Cubic FrCsBaSrF6 from first principles

FrCsBaSrF6 was derived from FrSrF3 (Pm-3m; itself a constructed crystal) by replacing 50% of the Sr by Ba in an ordered pattern, then replacing 50% of the Fr by Cs in an ordered pattern.

Structure relaxed by r2SCAN in our DFT code. Also run on that structure: the hybrid HSE06 (our DFT code). Relaxed separately: PBEsol (our DFT code) and the machine-learned potential PET-MAD-S 1.6.

Computing times, on virtual CPUs of a shared AMD EPYC server
Method | k-points | One run
r2SCAN (our DFT code) | 5×5×5 | 41 s on 1 CPU
PBEsol (our DFT code) | 5×5×5 | 25 s on 1 CPU
TPSS (VASP) | 5×5×5 | not given
MS1 (VASP) | 5×5×5 | not given
HSE06 (our DFT code) | 3×3×3 | 57 s on 1 CPU
DD-RSH-CAM (our DFT code) | 3×3×3 | 2.1 min on 1 CPU
HSE06+BSE (VASP) | 4×4×4 | not given
PET-MAD-S 1.6 | n/a | under 1 s on 1 CPU
One run is the wall time to compute the 10-atom cell from scratch, at fixed geometry with those k-points, plus any analysis of its bands, orbitals and charges, which differs between methods. One run of DD-RSH-CAM (our DFT code) leaves out the run for its permittivity. The time of a method with +BSE in its name includes its semilocal bands and screening, but not the run whose gap it borrows.

The crystal is cubic (F-43m). Its primitive cell in POSCAR format:
FrCsBaSrF6
1.0
0 -4.0151 5.6782
-3.4772 2.0076 5.6782
-3.4772 -6.0227 0
F Ba Sr Cs Fr
6 1 1 1 1
Direct
0.9844 0.5078 0.0078
0.0156 0.9922 0.4922
0.5 0.9922 0.0078
0.5 0.5078 0.4922
0.5 0.9922 0.4922
0.5 0.5078 0.0078
0.5 0.25 0.75
0.5 0.75 0.25
0 0 0
0 0.5 0.5

Ba has 6 F at 2.54 Å; Sr has 6 F at 2.38 Å.

Band gap (eV): r2SCAN gives 6.42, HSE06 gives 7.58, PBEsol gives 5.58
Formation energy (eV/atom): r2SCAN gives −3.607, PBEsol gives −3.355, PET-MAD-S 1.6 gives −3.636
Volume per atom (Å³): r2SCAN gives 23.78, PBEsol gives 23.31, PET-MAD-S 1.6 gives 23.87
Harmonic-mean electron mass (m_e): r2SCAN gives 0.446, PBEsol gives 0.435
Long-wavelength refractive index: r2SCAN gives 1.48, PBEsol gives 1.53

In r2SCAN the gap is nearly direct in this ordered cell; the valence edge is mainly F p. The hybrid DD-RSH-CAM in our DFT code disagrees on the band gap, giving 11.40 eV. Excitons were added by the Bethe-Salpeter equation (HSE06+BSE, in VASP), on PBEsol bands moved rigidly to the gap of HSE06. In tests, such excitons' binding energies lay up to 35% above those of published calculations. The ions are held still. In a polar crystal their screening weakens the real binding, at times severalfold if it is well under 1 eV. The equation's k-mesh and limited bands can put its refractive index 5% off, or 10% near the absorption edge. HSE06's gap is often 1 to 3 eV too narrow in a wide-gap crystal, and about 1 eV in a thin film, which puts the excitons too low by as much, and an index up to 15% too high. In HSE06+BSE, the lowest direct exciton's binding energy is 1.04 eV, the lowest bright exciton's energy is 6.57 eV and the mean refractive index at 589 nm is 1.55. The binding energy counts from the smallest direct gap, and that exciton is bright.

At 0 K, r2SCAN finds it unstable, with imaginary vibration at the zone centre (down to 74i cm⁻¹).